Relaxed structures: GaAs0.75Sb0.25/In0.0625Al0.25Ga0.6875As0.9375Sb0.0625 on GaAs(001)

Each layer is strained to the substrate's lattice, and an alloy is one quasirandom cell.

Bulk In0.0625Al0.25Ga0.6875As0.9375Sb0.0625, strained in its (001) plane (4 Al, 15 As, 11 Ga, 1 In and 1 Sb atoms), relaxed in r2SCAN+rVV10:
32
Lattice="7.9917 0 0 0 7.9917 0 0 0 11.5353" pbc="T T T"
Al 3.998 0.011 0.707
Ga 3.997 3.98 0.696
Ga 7.989 3.993 0.709
In 7.991 7.988 0.722
As 2.011 3.978 2.131
As 5.979 3.977 2.133
As 2.105 0.018 2.223
As 5.887 0.019 2.225
Ga 2.095 5.971 3.55
Ga 2.015 2.019 3.63
Ga 5.977 2.019 3.631
Ga 5.896 5.971 3.55
As -0.001 1.997 5.049
Sb 0 5.997 5.049
As 3.997 2.008 5.068
As 3.995 5.985 5.065
Al 3.995 0.005 6.491
Ga 3.995 3.993 6.477
Al 0.001 0.102 6.584
Ga 0 3.91 6.56
As 2.029 3.985 7.928
As 5.962 3.979 7.927
As 2.02 0.014 7.959
As 5.972 0.015 7.958
Ga 2.033 2.019 9.37
Ga 5.958 2.016 9.373
Al 2.017 5.978 9.353
Ga 5.977 5.974 9.353
As -0.001 2.084 10.729
As 0.002 5.9 10.728
As 3.995 1.994 10.82
As 3.995 5.994 10.816

A superlattice of the two layers (5 Al, 40 As, 41 Ga, 2 In and 8 Sb atoms), relaxed in r2SCAN:
96
Lattice="7.9917 0 0 0 7.9917 0 0 0 34.9028" pbc="T T T"
Ga 4.003 0.009 0.749
Ga 0.081 3.868 0.708
Ga 3.925 3.996 0.705
Ga 7.982 0.117 0.796
As 1.998 0.041 2.172
As 5.995 0.058 2.228
As 1.994 3.952 2.178
Sb 6.007 3.969 2.234
Ga 1.927 5.995 3.518
Ga 2.017 1.992 3.652
Ga 6.11 6.1 3.679
Ga 5.975 1.923 3.808
As 0.054 1.982 5.123
As 0.078 6.012 5.106
Sb 3.961 6.002 5.105
As 3.94 1.977 5.167
Ga 0.088 3.997 6.531
Ga 0.105 -0.001 6.55
Ga 3.885 0.067 6.648
Ga 3.902 3.915 6.63
As 1.969 0.008 8.098
Sb 6.014 0.006 8.102
As 1.972 3.983 8.098
Sb 6.014 3.984 8.111
Ga 1.976 1.978 9.527
Ga 1.99 6.008 9.514
Ga 6.009 1.991 9.729
Ga 5.995 5.995 9.716
As 0.059 1.975 11.038
As 3.936 1.969 11.02
As 0.056 6.011 11.038
As 3.934 6.019 11.022
Ga 0.109 3.983 12.398
Ga 3.878 3.994 12.379
Ga 0.03 0.009 12.489
Ga 3.964 7.99 12.503
As 1.983 0.004 13.95
As 6.007 0.014 13.902
As 2 3.975 13.905
Sb 5.983 3.986 13.859
Ga 1.946 5.967 15.311
Ga 5.984 1.934 15.42
Ga 1.999 2.006 15.371
Ga 6.06 6.065 15.365
As 3.98 1.969 16.832
As 0.008 2.063 16.788
As 0.018 5.916 16.789
Sb 3.986 6.014 16.898
Ga 4.001 3.872 18.344
Ga 7.987 3.985 18.291
In 0.023 7.987 18.339
Al 3.974 0.131 18.412
As 1.998 3.951 19.749
As 5.995 3.95 19.755
As 2.083 0.044 19.898
As 5.911 0.042 19.854
Ga 5.89 5.967 21.149
Ga 2.101 5.955 21.161
Ga 1.989 2.036 21.295
Ga 6.003 2.02 21.28
As 4 2.014 22.692
As 7.988 2.005 22.718
As 3.998 5.981 22.677
Sb 7.988 5.997 22.652
Al 3.996 0.004 24.103
Ga 3.998 3.996 24.1
Al 0.001 0.089 24.21
Ga 7.99 3.932 24.19
As 2.03 3.993 25.548
As 5.962 3.988 25.547
As 2.024 0.012 25.575
As 5.969 0.012 25.573
Ga 2.031 2.022 26.982
Ga 5.959 2.021 26.981
Al 2.018 5.981 26.97
Ga 5.976 5.975 26.968
As 7.989 2.088 28.341
As 0.001 5.9 28.34
As 3.997 2.001 28.425
As 3.997 5.993 28.422
Al 4.009 0.01 29.831
Ga 3.996 3.986 29.839
Ga -0.001 3.995 29.859
In 7.978 7.988 29.862
As 2.114 0.015 31.323
As 2.016 3.986 31.28
As 5.975 3.985 31.278
As 5.878 0.016 31.368
Ga 2.033 1.994 32.737
Ga 2.095 6 32.68
Ga 5.891 5.974 32.706
Ga 5.965 2.022 32.762
As 0.015 1.972 34.123
As 3.988 2.005 34.208
Sb 0.008 6.008 34.188
As 3.981 5.994 34.21
